Relaxed structures from a DFT study of these cases:
- a Si dangling bond (backed by one Ge, one O and one Si) with added F near the interface of HfO2/SiO2 on Si0.75Ge0.25(001) strained to Si
- a Si dangling bond (backed by one Ge, one O and one Si) near the interface of HfO2/SiO2 on Si0.75Ge0.25(001) strained to Si

They can include metastable forms and reference structures, such as a clean host or a free molecule. Learned potentials proposed many of the starting structures, and made any amorphous part.

A periodic cell (FGe22H4Hf33O130Si100, net moment 1 μB), relaxed in HSE06:
290
Lattice="10.8885 0 0 0 10.8885 0 1.0626 -0.3853 38.1647" pbc="T T T"
O 2.837 2.783 0.085
O 8.305 8.149 0.133
Si 4.038 3.882 0.217
Si 9.468 9.284 0.197
Si 1.592 1.764 0.326
Si 1.995 7.084 0.287
Si 4.059 9.411 0.272
Si 7.185 7.006 0.389
Si 7.492 1.814 0.493
Si 9.129 3.575 0.489
Ge 2.819 0.075 1.536
Si 0.24 8.159 1.489
Si 8.51 0.064 1.633
Si 5.67 2.805 1.596
Si 3.06 5.527 1.629
Ge 5.576 8.206 1.626
Ge 8.272 5.401 1.708
Ge 0.059 2.765 1.763
Si 4.284 1.415 2.906
Si 9.775 6.809 2.911
Ge 1.542 4.238 2.985
Si 1.512 9.54 2.964
Ge 7.005 9.642 2.962
Si 6.909 4.105 3.132
Si 4.326 6.823 3.101
Si 9.76 1.303 3.176
Si 5.592 0.093 4.333
Ge 2.924 2.759 4.338
Ge 8.4 8.179 4.32
Si 8.34 2.726 4.425
Si 0.139 5.527 4.38
Si 2.903 8.216 4.354
Si 0.258 -0.029 4.472
Si 5.648 5.493 4.504
Si 6.961 1.383 5.743
Si 1.496 6.87 5.677
Si 4.283 9.592 5.725
Si 1.596 1.388 5.799
Si 4.261 4.117 5.766
Si 9.732 4.106 5.774
Si 7.063 6.836 5.803
Si 9.731 9.532 5.765
Ge 2.813 5.471 7.041
Ge 8.351 0.02 7.128
Ge 5.596 2.723 7.146
Si 5.711 8.277 7.065
Si 2.964 0.048 7.155
Si 0.222 2.751 7.159
Si 8.42 5.486 7.169
Ge 11.064 8.163 7.157
Si 3.826 7.358 8.015
Si 9.734 1.39 8.517
Ge 7.039 4.087 8.529
Ge 1.506 9.638 8.536
Si 4.293 1.362 8.586
Si 1.565 4.115 8.553
Si 9.738 6.803 8.596
Si 7.02 9.54 8.56
F 4.684 6.05 9.369
Si 5.698 0.023 9.931
Si 10.995 0.038 9.93
Si 2.971 2.785 9.91
Si 11.109 5.448 9.947
Si 8.371 8.173 9.938
Ge 8.376 2.685 9.971
Ge 2.883 8.272 9.973
Si 5.847 5.212 10.212
Si 1.572 1.384 11.14
Si 9.735 4.103 11.293
Si 1.588 6.787 11.327
Si 4.393 9.554 11.291
Si 7.018 1.307 11.413
Si 7.066 6.82 11.357
Si 9.704 9.521 11.363
Si 4.343 3.966 11.488
Ge 2.988 0.097 12.525
Ge 11.079 2.64 12.556
Ge 8.402 5.449 12.747
Si 3.015 5.507 12.702
Si 11.119 8.154 12.686
Si 8.35 -0.059 12.812
Ge 5.688 8.166 12.758
Si 5.701 2.627 12.863
Ge 1.589 4.057 13.886
Si 1.665 9.576 13.875
Si 9.78 1.296 14.069
Si 9.79 6.839 14.123
Si 4.3 1.268 14.153
Si 7.016 4.076 14.186
Si 4.251 6.879 14.196
Ge 7.041 9.492 14.362
Si 2.647 2.48 15.249
Si 0.557 0.154 15.296
Si 8.742 2.948 15.338
Si 10.958 5.187 15.259
Si 3.258 8.726 15.36
Si 5.061 10.347 15.445
Si 5.86 5.731 15.458
Si 8.266 7.81 15.643
O 1.56 1.365 15.739
O 9.854 4.072 15.803
O 7.083 6.721 15.891
H 0.839 5.767 16.376
O 3.048 3.291 16.593
O 8.198 2.178 16.672
O 11.202 10.221 16.699
O 2.469 8.61 16.826
H 5.307 -0.138 16.859
O 5.131 5.383 16.873
O 8.898 8.061 17.141
Si 1.282 9.342 17.679
O 6.482 3.526 18.05
Si 2.591 3.368 18.138
Si 7.87 2.702 18.166
O 10.048 5.903 18.17
O 1.074 3.97 18.264
Si 5.323 4.627 18.279
Si 9.793 7.489 18.375
O 11.22 8.244 18.388
O 9.227 3.467 18.656
O 2.674 1.891 18.756
O 3.836 4.198 18.794
Si 10.505 4.483 18.823
O 1.974 10.251 18.824
O 7.466 1.487 19.123
O 5.954 5.55 19.45
Si 2.06 0.736 19.682
O 9.016 7.729 19.802
O 11.441 1.235 20.045
O 6.658 10.063 20.134
Si 7.525 0.532 20.411
O 10.711 4.724 20.393
O 9.116 0.24 20.613
O 2.916 0.559 21.032
Si 6.373 5.176 20.97
Si 10.383 1.013 21.217
O 7.81 4.521 21.259
Si 9.188 7.974 21.397
Hf 5.987 8.786 21.459
O 5.263 4.155 21.597
O 6.364 6.65 21.665
O 7.059 1.198 21.796
O 3.233 5.753 21.832
O 10.346 8.936 21.783
Hf 9.699 4.448 21.998
O 4.142 8.22 22.038
O 10.027 2.399 22.055
O 9.307 6.562 22.242
O 7.84 8.546 22.206
O 2.84 3.14 22.332
O 1.547 7.701 22.312
Si 3.872 4.363 22.356
O 11.038 0.269 22.498
Si 3.006 7.184 22.532
O 5.403 10.249 22.737
Hf 3.125 1.028 22.941
O 11.264 4.797 23.315
Hf 0.69 9.229 23.295
O 2.586 9.95 23.447
Hf 7.564 6.626 23.491
Hf 6.568 0.84 23.685
O 4.881 1.93 23.732
O 1.574 1.814 23.884
O 3.826 4.594 24.01
O 6.456 5.001 23.986
Hf 10.426 1.535 24.113
O 8.841 4.857 24.111
O 8.395 1.977 24.161
O 3.338 7.205 24.204
O 5.867 7.601 24.206
Hf 1.831 3.824 24.34
Hf 4.433 9.187 24.288
O 11.45 7.821 24.823
Hf 10.412 6.027 24.892
O 8.715 7.434 24.945
O 10.627 10.603 24.895
O 6.207 10.148 25.054
O 3.699 0.328 25.224
Hf 7.485 3.6 25.175
Hf 5.028 5.91 25.15
O 10.992 3.057 25.419
O 1.363 5.478 25.618
O 6.563 1.67 25.686
Hf 4.525 2.183 25.865
O 2.702 3 26.053
O 5.571 4.001 26.091
Hf 2.144 7.31 26.171
O 3.696 8.769 26.185
O 6.685 6.262 26.487
O 3.742 6.02 26.667
O 8.595 9.761 26.68
O 9.775 5.99 26.767
Hf 6.812 -0.251 26.915
Hf 8.288 7.574 26.943
Hf 10.513 10.42 26.949
O 1.443 0.766 27.014
O 1.269 9.114 27.03
O 7.973 3.748 27.068
Hf 3.006 10.465 27.068
O 9.916 1.448 27.2
Hf 0.925 2.703 27.321
O 4.68 0.892 27.504
O 6.491 8.815 27.718
Hf 6.499 4.913 28.056
O 1.932 6.895 28.225
O 9.964 7.929 28.177
O 7.248 1.133 28.34
O 10.374 3.906 28.358
Hf 8.861 2.491 28.536
O 2.229 3.778 28.478
O 4.896 3.676 28.626
Hf 3.368 5.46 28.651
O 8.013 6.169 28.703
Hf 9.945 5.85 28.905
O 5.206 6.391 29.004
O 2.759 9.713 29.029
O 10.609 10.321 29.027
Hf 0.821 8.504 29.133
Hf 5.583 1.876 29.358
O 0.908 1.861 29.513
Hf 5.755 8.329 29.547
O 7.286 3.459 29.563
O 5.392 10.48 29.803
O 3.718 1.503 30.052
O 11.054 6.93 30.267
O 9.256 1.866 30.424
Hf 2.342 2.963 30.36
O 2.881 5.098 30.532
O 7.37 8.217 30.525
Hf 10.88 0.478 30.739
Hf 3.597 10.362 30.677
O 9.532 4.643 30.906
O 4.399 8.478 31.049
O 0.891 9.352 31.039
O 5.843 2.487 31.396
Hf 7.917 3.234 31.553
O 1.934 0.841 31.754
O 1.05 3.678 31.819
Si 10.571 4.489 32.121
Si 7.704 8.405 32.091
O 3.498 3.379 32.215
O 7.058 4.919 32.224
O 9.161 7.841 32.349
Hf 11.151 7.857 32.295
O 9.868 0.092 32.432
O 2.387 7.207 32.413
O 7.456 9.947 32.477
Hf 2.506 5.181 32.613
Si 4.818 2.591 32.664
O 7.803 1.701 32.787
O 11.231 5.804 32.768
O 6.495 7.586 32.9
O 3.202 9.835 32.852
O 4.241 1.112 33.029
Si 8.4 0.243 33.081
Si 2.732 0.468 33.143
O 4.721 5.947 33.092
Hf 4.046 7.948 33.114
O 9.756 3.583 33.228
Si 6.368 5.936 33.234
O 5.421 3.305 33.998
O 11.181 8.713 34.084
O 1.909 0.782 34.457
O 2.432 5.199 34.572
O 7.182 5.839 34.642
O 8.251 0.061 34.703
Si 9.971 3.428 34.887
O 3.411 7.606 34.968
O 11.499 2.882 35.221
O 8.786 2.492 35.417
O 9.615 4.902 35.43
O 9.257 7.457 35.388
O 3.476 2.528 35.477
Si 5.1 2.788 35.526
Si 10.749 8.134 35.516
Si 1.944 1.954 35.584
Si 8.476 6.059 35.608
Si 2.434 6.448 35.593
Si 7.795 1.234 35.713
O 6.185 1.564 35.66
O 11.819 6.979 35.874
O 5.428 3.785 36.773
O 10.8 9.205 36.765
O 1.855 1.263 37.043
O 2.839 5.878 37.062
O 7.843 6.008 37.099
O 8.106 0.775 37.219
H 5.777 9.599 37.233
H 10.688 3.616 37.334
O 4.008 7.932 37.963

A periodic cell (FGe22H4Hf33O130Si100, charge -1), relaxed in HSE06:
290
Lattice="10.8885 0 0 0 10.8885 0 1.0626 -0.3853 38.1647" pbc="T T T"
O 2.838 2.761 0.072
O 8.313 8.137 0.122
Si 4.037 3.862 0.236
Si 9.472 9.274 0.217
Si 1.593 1.747 0.342
Si 1.996 7.068 0.302
Si 4.062 9.393 0.28
Si 7.198 6.994 0.412
Si 7.492 1.804 0.507
Si 9.128 3.566 0.499
Ge 2.821 0.052 1.549
Si 0.246 8.146 1.506
Si 8.506 0.053 1.646
Si 5.668 2.78 1.614
Si 3.054 5.509 1.641
Ge 5.582 8.196 1.636
Ge 8.294 5.393 1.732
Ge 0.059 2.758 1.772
Si 4.289 1.379 2.931
Si 9.806 6.793 2.949
Ge 1.556 4.207 3.008
Si 1.513 9.526 2.986
Ge 7.023 9.613 2.984
Si 6.902 4.101 3.135
Si 4.326 6.81 3.104
Si 9.757 1.297 3.185
Ge 8.407 8.147 4.348
Si 5.611 0.059 4.362
Ge 2.939 2.731 4.361
Si 8.334 2.723 4.433
Si 0.182 5.509 4.423
Si 2.907 8.203 4.38
Si 0.251 -0.038 4.481
Si 5.638 5.484 4.505
Si 1.518 6.87 5.743
Si 1.579 1.378 5.807
Si 6.962 1.377 5.76
Si 4.229 4.122 5.792
Si 9.726 4.106 5.787
Si 7.026 6.858 5.829
Si 9.728 9.527 5.772
Si 4.27 9.597 5.757
Ge 8.357 0.018 7.135
Ge 2.804 5.481 7.15
Si 5.66 8.299 7.147
Si 2.945 0.053 7.174
Ge 5.607 2.726 7.157
Si 11.084 2.731 7.162
Si 8.403 5.473 7.181
Ge 11.056 8.171 7.179
F 5.513 5.641 7.309
Si 4.456 6.682 8.402
Si 9.764 1.342 8.527
Si 4.291 1.368 8.588
Si 1.506 4.098 8.561
Ge 7.033 4.081 8.594
Si 9.724 6.796 8.6
Ge 1.612 9.526 8.563
Si 7.013 9.573 8.571
Si 11.063 -0.028 9.903
Si 2.947 2.799 9.898
Ge 3.054 8.069 9.879
Si 8.351 8.181 9.937
Si 5.681 0.031 9.951
Ge 8.394 2.651 9.968
Si 5.652 5.437 10.015
Si 11.089 5.452 9.967
Si 1.557 1.39 11.125
Si 9.706 4.105 11.293
Si 1.585 6.82 11.309
Si 6.991 6.83 11.31
Si 4.353 9.53 11.263
Si 9.698 9.533 11.346
Si 7.004 1.329 11.412
Si 4.304 4.098 11.387
Ge 2.966 0.095 12.495
Ge 11.067 2.653 12.547
Si 2.97 5.534 12.706
Ge 8.344 5.474 12.7
Ge 5.679 8.197 12.749
Si 11.102 8.169 12.671
Si 8.339 -0.04 12.802
Si 5.659 2.715 12.774
Ge 1.571 4.064 13.891
Si 1.647 9.588 13.867
Si 4.29 1.309 14.077
Si 9.771 1.31 14.062
Si 9.755 6.843 14.082
Si 6.985 4.098 14.153
Si 4.242 6.902 14.184
Ge 7.037 9.511 14.355
Si 2.645 2.484 15.227
Si 10.916 5.196 15.23
Si 0.551 0.169 15.288
Si 8.708 2.964 15.309
Si 3.261 8.758 15.341
Si 5.849 5.751 15.442
Si 5.055 10.4 15.399
Si 8.253 7.819 15.624
O 1.57 1.365 15.744
O 9.808 4.093 15.801
O 7.07 6.735 15.903
H 0.783 5.792 16.352
O 3.069 3.276 16.585
O 8.163 2.201 16.656
O 11.194 10.242 16.703
H 5.279 -0.061 16.812
O 2.48 8.644 16.823
O 5.134 5.383 16.868
O 8.899 8.062 17.129
Si 1.281 9.358 17.664
Si 2.594 3.371 18.118
O 6.472 3.529 18.095
Si 7.865 2.709 18.153
O 1.074 3.97 18.246
O 10.046 5.909 18.185
Si 5.314 4.639 18.272
Si 9.796 7.499 18.356
O 11.225 8.252 18.379
O 9.226 3.466 18.651
O 2.674 1.903 18.766
O 3.826 4.211 18.791
Si 10.506 4.48 18.804
O 1.962 10.257 18.833
O 7.485 1.483 19.115
O 5.935 5.568 19.453
Si 2.055 0.744 19.675
O 9.025 7.743 19.797
O 11.438 1.248 20.05
O 6.66 10.069 20.138
Si 7.528 0.54 20.406
O 10.716 4.704 20.384
O 9.115 0.239 20.634
O 2.91 0.566 21.032
Si 6.368 5.18 20.962
Si 10.384 1.017 21.22
O 7.808 4.531 21.259
Si 9.191 7.976 21.389
Hf 5.99 8.784 21.449
O 5.263 4.157 21.6
O 6.359 6.649 21.671
O 7.053 1.208 21.791
O 3.234 5.758 21.836
O 10.341 8.939 21.8
Hf 9.703 4.452 21.982
O 10.025 2.4 22.066
O 4.146 8.225 22.053
O 9.311 6.563 22.238
O 7.838 8.541 22.201
O 2.837 3.146 22.336
O 1.549 7.705 22.318
Si 3.872 4.367 22.356
O 11.047 0.274 22.501
Si 3.007 7.187 22.537
O 5.414 10.245 22.736
Hf 3.12 1.032 22.933
O 11.264 4.798 23.315
Hf 0.692 9.234 23.3
Hf 7.565 6.622 23.484
O 2.591 9.955 23.451
Hf 6.568 0.842 23.678
O 4.878 1.927 23.731
O 1.575 1.817 23.889
O 3.828 4.596 24.012
O 6.457 4.999 23.99
Hf 10.427 1.54 24.113
O 8.841 4.858 24.114
O 8.395 1.976 24.165
O 3.338 7.205 24.21
O 5.87 7.597 24.215
Hf 1.832 3.826 24.339
Hf 4.439 9.186 24.285
O 11.451 7.824 24.827
Hf 10.412 6.029 24.889
O 8.714 7.433 24.944
O 10.629 10.607 24.898
O 6.211 10.15 25.053
O 3.703 0.327 25.233
Hf 7.488 3.601 25.177
Hf 5.031 5.91 25.154
O 10.993 3.058 25.423
O 1.363 5.48 25.618
O 6.562 1.671 25.685
Hf 4.525 2.18 25.865
O 2.704 3.002 26.055
O 5.573 4 26.096
Hf 2.147 7.311 26.173
O 3.699 8.769 26.187
O 6.687 6.262 26.492
O 3.743 6.019 26.67
O 8.598 9.761 26.682
O 9.777 5.993 26.766
Hf 6.816 -0.248 26.914
Hf 8.291 7.573 26.943
O 1.448 0.765 27.017
O 1.273 9.115 27.035
Hf 10.518 10.42 26.953
O 7.976 3.748 27.071
Hf 3.011 10.464 27.074
O 9.92 1.448 27.205
Hf 0.929 2.703 27.324
O 4.685 0.893 27.508
O 6.491 8.821 27.72
Hf 6.503 4.912 28.06
O 1.937 6.897 28.228
O 9.966 7.93 28.179
O 7.252 1.136 28.341
O 10.378 3.908 28.358
Hf 8.865 2.492 28.542
O 2.232 3.779 28.479
O 4.9 3.679 28.633
Hf 3.372 5.461 28.656
O 8.016 6.169 28.705
Hf 9.949 5.851 28.909
O 5.209 6.393 29.006
O 2.764 9.713 29.037
O 10.613 10.322 29.03
Hf 0.823 8.503 29.139
Hf 5.587 1.877 29.365
O 0.912 1.862 29.514
O 7.291 3.46 29.568
Hf 5.757 8.332 29.551
O 5.399 10.485 29.812
O 3.72 1.505 30.051
O 11.059 6.927 30.266
O 9.262 1.866 30.426
Hf 2.345 2.965 30.363
O 2.884 5.097 30.534
O 7.37 8.212 30.529
Hf 10.885 0.478 30.744
Hf 3.603 10.365 30.687
O 9.536 4.644 30.906
O 0.889 9.349 31.044
O 4.403 8.48 31.052
O 5.843 2.492 31.4
Hf 7.921 3.235 31.563
O 1.937 0.838 31.755
O 1.052 3.677 31.82
Si 10.573 4.487 32.125
Si 7.707 8.399 32.096
O 3.499 3.378 32.218
O 7.062 4.919 32.233
O 9.165 7.834 32.345
Hf 11.155 7.858 32.311
O 9.87 0.091 32.432
O 2.391 7.205 32.415
O 7.462 9.942 32.475
Hf 2.508 5.179 32.622
Si 4.82 2.591 32.672
O 7.802 1.693 32.779
O 11.234 5.802 32.77
O 6.499 7.583 32.907
O 3.202 9.832 32.854
O 4.242 1.106 33.019
Si 8.402 0.239 33.086
Si 2.733 0.466 33.148
O 4.725 5.946 33.096
Hf 4.047 7.944 33.127
O 9.756 3.579 33.225
Si 6.372 5.933 33.248
O 5.421 3.3 34.005
O 11.172 8.715 34.09
O 1.909 0.776 34.458
O 2.437 5.197 34.574
O 8.251 0.058 34.703
O 7.182 5.837 34.654
Si 9.972 3.422 34.893
O 3.409 7.601 34.97
O 11.501 2.873 35.214
O 8.781 2.486 35.405
O 9.617 4.899 35.422
O 9.254 7.454 35.388
O 3.476 2.521 35.468
Si 5.1 2.78 35.539
Si 10.745 8.133 35.529
Si 1.945 1.945 35.596
Si 8.478 6.054 35.625
Si 2.432 6.442 35.605
Si 7.795 1.228 35.722
O 6.185 1.553 35.652
O 11.813 6.97 35.857
O 5.431 3.771 36.784
O 10.808 9.197 36.775
O 1.858 1.251 37.046
O 2.829 5.87 37.066
O 7.856 5.991 37.113
O 8.113 0.771 37.219
H 5.767 9.583 37.232
H 10.672 3.592 37.331
O 4.021 7.903 37.961

A periodic cell (FGe22H4Hf33O130Si100, net moment 1 μB), relaxed in HSE06:
290
Lattice="10.8885 0 0 0 10.8885 0 1.0626 -0.3853 38.1647" pbc="T T T"
O 2.837 2.77 0.094
O 8.311 8.146 0.142
Si 4.037 3.87 0.225
Si 9.473 9.28 0.204
Si 1.59 1.754 0.333
Si 1.997 7.075 0.287
Si 4.064 9.403 0.271
Si 7.197 6.998 0.401
Si 7.492 1.812 0.493
Si 9.128 3.574 0.49
Ge 2.821 0.061 1.543
Si 0.246 8.153 1.495
Si 8.508 0.063 1.635
Si 5.67 2.791 1.605
Si 3.056 5.518 1.633
Ge 5.58 8.2 1.63
Ge 8.29 5.398 1.726
Ge 0.055 2.763 1.767
Si 4.289 1.39 2.918
Si 9.803 6.799 2.933
Ge 1.55 4.218 2.992
Si 1.512 9.532 2.974
Ge 7.019 9.626 2.966
Si 6.9 4.108 3.131
Si 4.325 6.817 3.099
Si 9.754 1.304 3.178
Ge 2.931 2.74 4.349
Ge 8.407 8.161 4.33
Si 5.61 0.072 4.351
Si 8.332 2.731 4.429
Si 0.173 5.514 4.413
Si 2.906 8.21 4.372
Si 0.251 -0.033 4.473
Si 5.638 5.491 4.505
Si 1.514 6.872 5.725
Si 4.271 9.607 5.74
Si 1.577 1.384 5.797
Si 6.962 1.382 5.751
Si 4.225 4.12 5.78
Si 9.725 4.11 5.78
Si 7.037 6.872 5.812
Si 9.728 9.532 5.759
Ge 8.354 0.018 7.13
Ge 2.787 5.484 7.146
Si 5.665 8.32 7.136
Si 2.953 0.064 7.164
Ge 5.606 2.727 7.157
Si 11.085 2.737 7.157
Si 8.405 5.483 7.177
Ge 11.047 8.167 7.17
F 5.512 5.642 7.352
Si 4.482 6.663 8.357
Si 9.76 1.346 8.511
Ge 1.61 9.529 8.528
Si 4.293 1.37 8.59
Si 1.506 4.096 8.564
Ge 7.029 4.091 8.586
Si 9.723 6.798 8.601
Si 7.016 9.574 8.573
Si 11.058 -0.029 9.914
Si 2.95 2.8 9.9
Ge 3.035 8.089 9.906
Si 8.351 8.179 9.94
Si 5.685 0.035 9.951
Ge 8.394 2.651 9.989
Si 11.086 5.45 9.967
Si 5.647 5.444 10.059
Si 1.564 1.383 11.119
Si 9.713 4.102 11.299
Si 1.585 6.803 11.316
Si 7.004 6.832 11.326
Si 4.377 9.521 11.266
Si 7.004 1.323 11.421
Si 4.299 4.086 11.404
Si 9.698 9.525 11.35
Ge 2.96 0.082 12.504
Ge 11.075 2.64 12.559
Si 2.971 5.527 12.722
Ge 8.347 5.459 12.723
Si 11.103 8.163 12.679
Si 8.342 -0.048 12.812
Si 5.663 2.707 12.79
Ge 5.691 8.195 12.775
Ge 1.568 4.061 13.901
Si 1.648 9.577 13.873
Si 4.287 1.299 14.082
Si 9.772 1.302 14.067
Si 9.758 6.838 14.091
Si 6.982 4.089 14.172
Si 4.241 6.901 14.194
Ge 7.043 9.513 14.376
Si 2.642 2.48 15.24
Si 10.917 5.191 15.247
Si 0.55 0.159 15.301
Si 8.709 2.95 15.327
Si 3.26 8.755 15.357
Si 5.056 10.4 15.415
Si 5.845 5.747 15.46
Si 8.26 7.815 15.641
O 1.566 1.359 15.738
O 9.808 4.085 15.794
O 7.072 6.732 15.892
H 0.791 5.787 16.361
O 3.068 3.271 16.589
O 8.176 2.177 16.664
O 11.196 10.227 16.703
H 5.28 -0.053 16.823
O 2.479 8.638 16.826
O 5.122 5.396 16.877
O 8.906 8.054 17.134
Si 1.282 9.35 17.681
O 6.482 3.538 18.046
Si 2.595 3.363 18.13
Si 7.864 2.705 18.16
O 1.076 3.966 18.244
O 10.049 5.899 18.177
Si 5.319 4.635 18.278
Si 9.798 7.486 18.371
O 11.227 8.239 18.38
O 9.229 3.46 18.644
O 2.673 1.891 18.76
O 3.833 4.199 18.79
Si 10.508 4.474 18.816
O 1.964 10.255 18.835
O 7.457 1.495 19.125
O 5.947 5.555 19.453
Si 2.057 0.74 19.689
O 9.021 7.734 19.798
O 11.44 1.246 20.051
O 6.657 10.067 20.135
Si 7.522 0.538 20.411
O 10.717 4.704 20.388
O 9.114 0.247 20.611
O 2.914 0.561 21.037
Si 6.373 5.178 20.97
Si 10.38 1.017 21.22
O 7.813 4.523 21.253
Si 9.191 7.976 21.394
Hf 5.988 8.788 21.46
O 5.265 4.156 21.599
O 6.366 6.65 21.667
O 7.058 1.201 21.799
O 3.235 5.754 21.834
O 10.347 8.937 21.783
Hf 9.702 4.45 21.994
O 4.144 8.222 22.041
O 10.023 2.401 22.062
O 9.309 6.563 22.237
O 7.842 8.547 22.203
O 2.841 3.141 22.335
O 1.548 7.702 22.313
Si 3.874 4.364 22.358
O 11.034 0.27 22.501
Si 3.007 7.185 22.534
O 5.405 10.25 22.739
Hf 3.126 1.03 22.945
O 11.266 4.798 23.314
Hf 0.691 9.23 23.296
O 2.587 9.951 23.45
Hf 7.566 6.627 23.49
Hf 6.568 0.841 23.688
O 4.882 1.932 23.736
O 1.573 1.815 23.885
O 3.828 4.596 24.012
O 6.459 5.002 23.987
Hf 10.425 1.536 24.116
O 8.843 4.857 24.11
O 8.395 1.977 24.165
O 3.34 7.206 24.206
O 5.869 7.601 24.207
Hf 1.832 3.825 24.34
Hf 4.435 9.187 24.289
O 11.451 7.821 24.824
Hf 10.413 6.027 24.892
O 8.717 7.434 24.945
O 10.629 10.604 24.897
O 6.208 10.148 25.056
O 3.7 0.329 25.226
Hf 7.487 3.601 25.177
Hf 5.03 5.911 25.152
O 10.993 3.059 25.421
O 1.365 5.478 25.618
O 6.564 1.67 25.69
Hf 4.527 2.184 25.869
O 2.703 3 26.054
O 5.573 4.002 26.093
Hf 2.145 7.31 26.172
O 3.697 8.769 26.187
O 6.687 6.262 26.488
O 3.743 6.02 26.669
O 8.596 9.76 26.681
O 9.776 5.99 26.767
Hf 6.813 -0.252 26.917
Hf 8.29 7.574 26.944
O 1.445 0.766 27.016
O 1.27 9.114 27.032
Hf 10.515 10.419 26.951
O 7.975 3.748 27.07
Hf 3.007 10.465 27.07
O 9.917 1.448 27.201
Hf 0.926 2.703 27.322
O 4.681 0.89 27.506
O 6.493 8.814 27.72
Hf 6.5 4.912 28.057
O 1.933 6.895 28.227
O 9.965 7.928 28.178
O 7.25 1.132 28.343
O 10.375 3.906 28.36
Hf 8.862 2.491 28.538
O 2.231 3.778 28.479
O 4.898 3.673 28.627
Hf 3.368 5.46 28.651
O 8.014 6.168 28.704
Hf 9.946 5.85 28.906
O 5.207 6.389 29.005
O 2.76 9.711 29.032
O 10.61 10.321 29.029
Hf 0.822 8.503 29.135
Hf 5.585 1.875 29.361
O 0.91 1.86 29.515
Hf 5.757 8.327 29.549
O 7.288 3.458 29.566
O 5.394 10.477 29.806
O 3.72 1.502 30.054
O 11.056 6.929 30.268
O 9.258 1.865 30.426
Hf 2.345 2.962 30.361
O 2.884 5.096 30.534
O 7.37 8.212 30.529
Hf 10.882 0.477 30.741
Hf 3.599 10.36 30.68
O 9.533 4.642 30.908
O 0.892 9.35 31.041
O 4.401 8.475 31.051
O 5.844 2.488 31.399
Hf 7.919 3.233 31.556
O 1.936 0.839 31.757
O 1.052 3.678 31.819
Si 10.573 4.487 32.123
Si 7.706 8.401 32.095
O 3.499 3.378 32.218
O 7.062 4.916 32.235
Hf 11.152 7.856 32.299
O 9.87 0.09 32.434
O 2.389 7.205 32.415
O 9.163 7.838 32.352
O 7.458 9.944 32.478
Hf 2.506 5.179 32.613
Si 4.819 2.59 32.668
O 7.804 1.698 32.788
O 11.232 5.802 32.77
O 6.498 7.583 32.907
O 3.205 9.833 32.855
O 4.242 1.11 33.032
Si 8.402 0.24 33.083
Si 2.734 0.466 33.146
O 4.724 5.946 33.097
Hf 4.048 7.945 33.117
O 9.76 3.579 33.229
Si 6.371 5.934 33.243
O 5.42 3.303 34.004
O 11.18 8.71 34.088
O 1.911 0.777 34.46
O 2.432 5.195 34.573
O 8.253 0.058 34.704
O 7.182 5.838 34.654
Si 9.973 3.424 34.889
O 3.411 7.603 34.971
O 11.5 2.876 35.225
O 8.787 2.489 35.418
O 9.618 4.898 35.43
O 9.257 7.455 35.397
O 3.477 2.523 35.483
Si 5.101 2.782 35.531
Si 10.75 8.13 35.521
Si 1.946 1.948 35.589
Si 8.479 6.054 35.616
Si 2.434 6.444 35.594
Si 7.797 1.23 35.713
O 6.187 1.559 35.66
O 11.819 6.975 35.876
O 5.429 3.774 36.782
O 10.805 9.2 36.771
O 1.856 1.256 37.047
O 2.837 5.872 37.062
O 7.856 5.995 37.111
O 8.108 0.771 37.218
H 5.775 9.595 37.23
H 10.688 3.616 37.335
O 4.02 7.916 37.965
